Relaxed point defects in GeZn15Se16 (I-43m)

Each is one defect in a periodic cell, named by the atoms that it adds and removes. Nearby atoms may have rearranged, and its site needn't be the most stable one. Unless it was free, the lattice is the bulk crystal's, which may come from another functional.

One interstitial H atom (Ge2HSe32Zn30, charge +1), loosely relaxed in r2SCAN:
65
Lattice="0 0 -11.4135 0 11.4135 0 11.4135 0 0" pbc="T T T"
Ge 0.102 0.102 -11.312
Se 9.938 9.938 -10.054
Se 7.107 1.374 -10.04
Se 9.986 4.247 -10.035
Se 4.355 4.356 -9.984
Se 1.373 7.108 -10.04
Se 7.147 7.147 -9.991
Se 4.248 9.986 -10.034
Se 1.82 1.82 -9.592
H 2.687 2.688 -8.723
Zn 5.749 2.823 -8.588
Zn 8.606 5.712 -8.62
Zn 2.824 5.751 -8.588
Zn 11.409 8.535 -8.595
Zn 5.713 8.606 -8.619
Zn 8.535 11.409 -8.595
Zn 11.317 2.989 -8.424
Zn 2.99 11.317 -8.423
Se 7.325 4.148 -7.264
Se 4.148 7.325 -7.263
Se 9.985 1.378 -7.166
Se 9.985 7.128 -7.159
Se 1.378 9.986 -7.165
Se 7.129 9.984 -7.158
Se 4.355 1.427 -7.057
Se 1.428 4.355 -7.058
Ge 5.61 5.61 -5.803
Zn 8.541 8.54 -5.75
Zn 2.824 2.824 -5.663
Zn 8.606 2.793 -5.7
Zn 11.387 5.748 -5.665
Zn 2.792 8.606 -5.698
Zn 5.749 11.386 -5.664
Zn 11.378 11.378 -5.736
Se 1.373 1.373 -4.305
Se 7.147 1.421 -4.266
Se 9.984 4.255 -4.284
Se 1.42 7.147 -4.265
Se 7.137 7.137 -4.276
Se 4.254 9.984 -4.284
Se 9.953 9.953 -4.321
Se 4.149 4.149 -4.089
Zn 11.409 2.818 -2.878
Zn 8.54 5.663 -2.873
Zn 5.663 8.54 -2.872
Zn 11.334 8.517 -2.896
Zn 8.516 11.334 -2.897
Zn 2.819 11.41 -2.878
Zn 5.713 2.793 -2.807
Zn 2.792 5.713 -2.807
Se 9.937 1.359 -1.476
Se 9.953 7.092 -1.46
Se 1.359 9.938 -1.476
Se 7.091 9.953 -1.46
Se 4.248 1.379 -1.427
Se 1.378 4.247 -1.427
Se 7.128 4.255 -1.429
Se 4.254 7.128 -1.429
Zn 2.991 2.992 -0.096
Zn 8.517 8.517 -0.079
Zn 8.535 2.819 -0.004
Zn 5.749 5.749 -0.026
Zn 11.378 5.677 -0.035
Zn 2.819 8.535 -0.004
Zn 5.678 11.378 -0.035

One interstitial H atom (Ge2HSe32Zn30, charge -1), loosely relaxed in r2SCAN:
65
Lattice="0 0 -11.4135 0 11.4135 0 11.4135 0 0" pbc="T T T"
Zn 5.681 0.023 -11.41
Zn 2.862 2.928 -11.378
Zn 5.682 5.723 -11.393
Zn 2.842 8.582 -11.377
Zn 8.462 8.552 -11.387
Ge 0.238 11.02 -11.1
H 1.195 10.094 -10.11
Se 7.12 1.445 -10.015
Se 9.978 4.304 -10.004
Se 1.389 7.127 -9.998
Se 4.267 10.046 -9.991
Se 4.288 4.324 -9.944
Se 7.071 7.118 -9.95
Se 1.536 1.6 -9.833
Se 9.691 9.813 -9.722
Zn 5.723 2.845 -8.583
Zn 2.811 5.741 -8.563
Zn 8.604 5.75 -8.587
Zn 0.019 8.596 -8.556
Zn 5.706 8.657 -8.594
Zn 2.859 0.044 -8.515
Zn 8.455 0.07 -8.484
Zn 11.389 2.928 -8.524
Se 4.127 7.348 -7.251
Se 7.29 4.181 -7.244
Se 9.989 1.433 -7.123
Se 4.3 1.478 -7.088
Se 1.42 4.324 -7.091
Se 9.984 7.129 -7.096
Se 1.386 10.048 -7.098
Se 7.073 10.016 -7.073
Ge 5.61 5.665 -5.766
Zn 5.69 0.041 -5.674
Zn 11.386 0.021 -5.666
Zn 8.599 2.844 -5.675
Zn 2.814 2.854 -5.672
Zn 11.393 5.732 -5.68
Zn 8.573 8.597 -5.714
Zn 2.791 8.653 -5.672
Se 1.378 1.456 -4.255
Se 7.109 1.467 -4.278
Se 9.959 4.333 -4.276
Se 1.425 7.13 -4.283
Se 4.291 10.019 -4.285
Se 9.947 10.021 -4.258
Se 7.152 7.205 -4.231
Se 4.145 4.175 -4.082
Zn 2.88 0.064 -2.891
Zn 11.387 8.561 -2.887
Zn 8.554 0.1 -2.819
Zn 5.722 2.828 -2.778
Zn 11.334 2.893 -2.827
Zn 2.802 5.745 -2.766
Zn 8.551 5.739 -2.82
Zn 5.679 8.601 -2.815
Se 1.625 9.831 -1.643
Se 9.905 1.543 -1.472
Se 4.248 1.446 -1.386
Se 1.385 4.294 -1.397
Se 7.096 4.332 -1.413
Se 4.292 7.135 -1.401
Se 9.958 7.179 -1.403
Se 7.112 10.024 -1.421
Zn 8.55 2.893 -0.042
Zn 11.386 5.721 -0.004

One interstitial H atom (Ge2HSe32Zn30, atomic moments summing to 0.7 μB), loosely relaxed in r2SCAN:
65
Lattice="0 0 -11.4135 0 11.4135 0 11.4135 0 0" pbc="T T T"
Zn 5.682 0.025 -11.412
Zn 5.69 5.725 -11.39
Zn 11.383 5.73 -11.411
Zn 2.86 8.568 -11.387
Ge 0.358 11.034 -11.006
H 1.285 10.106 -10.084
Se 7.107 1.452 -10.017
Se 4.268 4.323 -9.957
Se 9.977 4.302 -10.007
Se 1.37 7.159 -10
Se 7.094 7.152 -9.961
Se 4.256 10.052 -10
Se 1.512 1.592 -9.867
Se 9.79 9.908 -9.854
Zn 5.719 2.87 -8.579
Zn 8.595 5.746 -8.591
Zn 2.802 5.758 -8.579
Zn 5.69 8.657 -8.594
Zn 2.884 0.044 -8.494
Zn 8.466 0.088 -8.513
Zn 11.363 2.949 -8.507
Zn 11.387 8.567 -8.513
Se 4.114 7.356 -7.254
Se 7.292 4.185 -7.237
Se 9.989 1.432 -7.132
Se 4.301 1.483 -7.088
Se 1.42 4.328 -7.1
Se 9.962 7.134 -7.089
Se 7.093 10.023 -7.106
Se 1.372 10.051 -7.119
Ge 5.599 5.665 -5.771
Zn 5.703 0.039 -5.668
Zn 11.379 0.018 -5.678
Zn 8.599 2.838 -5.673
Zn 2.811 2.861 -5.67
Zn 11.386 5.718 -5.664
Zn 8.539 8.596 -5.698
Zn 2.777 8.659 -5.675
Se 1.37 1.449 -4.271
Se 7.13 1.456 -4.257
Se 1.415 7.147 -4.271
Se 4.265 10.027 -4.275
Se 9.947 10.013 -4.268
Se 9.962 4.299 -4.25
Se 7.139 7.192 -4.225
Se 4.145 4.171 -4.08
Zn 2.864 0.089 -2.893
Zn 11.353 8.55 -2.887
Zn 8.581 0.077 -2.81
Zn 5.723 2.827 -2.779
Zn 11.336 2.833 -2.807
Zn 2.792 5.736 -2.779
Zn 8.537 5.717 -2.82
Zn 5.671 8.603 -2.825
Se 1.521 9.91 -1.569
Se 4.244 1.442 -1.389
Se 9.995 1.416 -1.378
Se 1.361 4.296 -1.408
Se 7.113 4.301 -1.395
Se 4.278 7.138 -1.407
Se 9.951 7.164 -1.413
Se 7.1 10.032 -1.435
Zn 8.583 2.848 -0.035
Zn 2.865 2.951 -0.021
Zn 8.464 8.56 -0.03
